Relaxed structures from a DFT study of the Al vacancy on Al-terminated D513 Ni2Al3(0001)

They can include metastable forms and reference structures, such as a clean host or a free molecule. Learned potentials proposed many of the starting structures, and made any amorphous part.

A slab (Al53Ni36), relaxed in r2SCAN with the first 36 atoms held:
89
Lattice="-6.009 10.4079 0 -12.018 0 0 0 0 23" pbc="T T F"
Al -10.015 1.156 6.5
Al -6.009 1.156 6.5
Al -2.003 1.156 6.5
Al -12.018 4.626 6.5
Al -8.012 4.626 6.5
Al -4.006 4.626 6.5
Al -14.021 8.095 6.5
Al -10.015 8.095 6.5
Al -6.009 8.095 6.5
Ni -12.018 2.313 7.5
Ni -8.012 2.313 7.5
Ni -4.006 2.313 7.5
Ni -14.021 5.782 7.5
Ni -10.015 5.782 7.5
Ni -6.009 5.782 7.5
Ni -16.024 9.252 7.5
Ni -12.018 9.252 7.5
Ni -8.012 9.252 7.5
Al -8.012 0 8.211
Al -4.006 0 8.211
Al 0 0 8.211
Al -10.015 3.469 8.211
Al -6.009 3.469 8.211
Al -2.003 3.469 8.211
Al -12.018 6.939 8.211
Al -8.012 6.939 8.211
Al -4.006 6.939 8.211
Ni -10.015 1.156 8.923
Ni -6.009 1.156 8.923
Ni -2.003 1.156 8.923
Ni -12.018 4.626 8.923
Ni -8.012 4.626 8.923
Ni -4.006 4.626 8.923
Ni -14.021 8.095 8.923
Ni -10.015 8.095 8.923
Ni -6.009 8.095 8.923
Al -12.023 2.307 9.893
Al -8.012 2.313 9.896
Al -4.002 2.307 9.893
Al -14.021 5.782 9.895
Al -10.013 5.788 9.893
Al -6.012 5.789 9.893
Al -16.031 9.25 9.893
Al -12.011 9.251 9.893
Al -8.012 9.251 9.92
Al -2.003 1.144 11.369
Al -10.024 1.151 11.376
Al -6.001 1.152 11.376
Al -12.007 4.619 11.362
Al -8.012 4.635 11.376
Al -4.018 4.619 11.362
Al -14.021 8.108 11.362
Al -10.005 8.101 11.369
Al -6.021 8.102 11.369
Ni -12.01 2.304 12.302
Ni -8.012 2.313 12.292
Ni -4.015 2.304 12.302
Ni -14.021 5.782 12.297
Ni -10.004 5.779 12.303
Ni -6.021 5.779 12.303
Ni -16.028 9.263 12.302
Ni -12.016 9.262 12.302
Ni -8.013 9.251 12.43
Al -8.013 0.005 13.128
Al -14.021 3.476 13.075
Al -10.011 3.467 13.128
Al -6.014 3.467 13.128
Al -16.019 6.935 13.075
Al -12.024 6.935 13.077
Al -8.012 6.975 13.202
Al -9.985 10.389 13.202
Al -6.042 10.389 13.203
Ni -2.004 1.229 13.745
Ni -10.078 8.059 13.746
Ni -5.947 8.058 13.745
Ni -10.022 1.152 13.797
Ni -6.004 1.153 13.797
Ni -12.028 4.631 13.774
Ni -8.012 4.633 13.797
Ni -3.996 4.631 13.774
Ni -14.022 8.084 13.773
Al -8.013 2.313 14.688
Al -12.027 2.358 14.686
Al -3.998 2.358 14.687
Al -14.022 5.782 14.683
Al -10.058 5.766 14.688
Al -5.966 5.766 14.687
Al -15.99 9.221 14.687
Al -12.054 9.222 14.687

A slab (Al53Ni36), relaxed in r2SCAN with the first 36 atoms held:
89
Lattice="-6.009 10.4079 0 -12.018 0 0 0 0 23" pbc="T T F"
Al -10.015 1.156 6.5
Al -6.009 1.156 6.5
Al -2.003 1.156 6.5
Al -12.018 4.626 6.5
Al -8.012 4.626 6.5
Al -4.006 4.626 6.5
Al -14.021 8.095 6.5
Al -10.015 8.095 6.5
Al -6.009 8.095 6.5
Ni -12.018 2.313 7.5
Ni -8.012 2.313 7.5
Ni -4.006 2.313 7.5
Ni -14.021 5.782 7.5
Ni -10.015 5.782 7.5
Ni -6.009 5.782 7.5
Ni -16.024 9.252 7.5
Ni -12.018 9.252 7.5
Ni -8.012 9.252 7.5
Al -8.012 0 8.211
Al -4.006 0 8.211
Al 0 0 8.211
Al -10.015 3.469 8.211
Al -6.009 3.469 8.211
Al -2.003 3.469 8.211
Al -12.018 6.939 8.211
Al -8.012 6.939 8.211
Al -4.006 6.939 8.211
Ni -10.015 1.156 8.923
Ni -6.009 1.156 8.923
Ni -2.003 1.156 8.923
Ni -12.018 4.626 8.923
Ni -8.012 4.626 8.923
Ni -4.006 4.626 8.923
Ni -14.021 8.095 8.923
Ni -10.015 8.095 8.923
Ni -6.009 8.095 8.923
Al -12.018 2.32 9.898
Al -8.01 2.314 9.897
Al -4.008 2.314 9.897
Al -14.022 5.782 9.892
Al -10.014 5.782 9.893
Al -6.009 5.78 9.897
Al -16.017 9.248 9.898
Al -8.018 9.248 9.898
Al -12.018 9.252 9.892
Al -6.01 1.148 11.374
Al -10.018 1.155 11.37
Al -2 1.155 11.37
Al -8.019 4.63 11.375
Al -3.999 4.63 11.375
Al -12.018 4.661 11.381
Al -13.991 8.077 11.381
Al -10.046 8.077 11.381
Al -6.009 8.098 11.37
Ni -12.018 2.308 12.304
Ni -8.015 2.311 12.308
Ni -4.003 2.311 12.308
Ni -14.019 5.783 12.3
Ni -10.017 5.783 12.301
Ni -6.009 5.786 12.308
Ni -12.018 9.249 12.3
Ni -16.028 9.254 12.304
Ni -8.008 9.254 12.304
Al 0 0 13.126
Al -14.023 3.48 13.128
Al -10.013 3.48 13.129
Al -6.01 3.47 13.099
Al -16.016 6.931 13.13
Al -8.02 6.932 13.129
Al -14.01 10.404 13.13
Al -10.026 10.404 13.129
Ni -10.011 1.159 13.792
Ni -6.009 1.162 13.79
Ni -2.007 1.159 13.792
Ni -12.019 4.613 13.771
Ni -8.009 4.624 13.791
Ni -4.011 4.623 13.79
Ni -14.032 8.101 13.771
Ni -10.004 8.102 13.771
Ni -6.009 8.09 13.792
Al -12.018 2.322 14.69
Al -7.994 2.324 14.701
Al -4.024 2.323 14.702
Al -6.01 5.761 14.702
Al -13.836 5.888 14.651
Al -10.203 5.891 14.651
Al -12.017 9.037 14.65
Al -16.016 9.247 14.689
Al -8.02 9.247 14.69
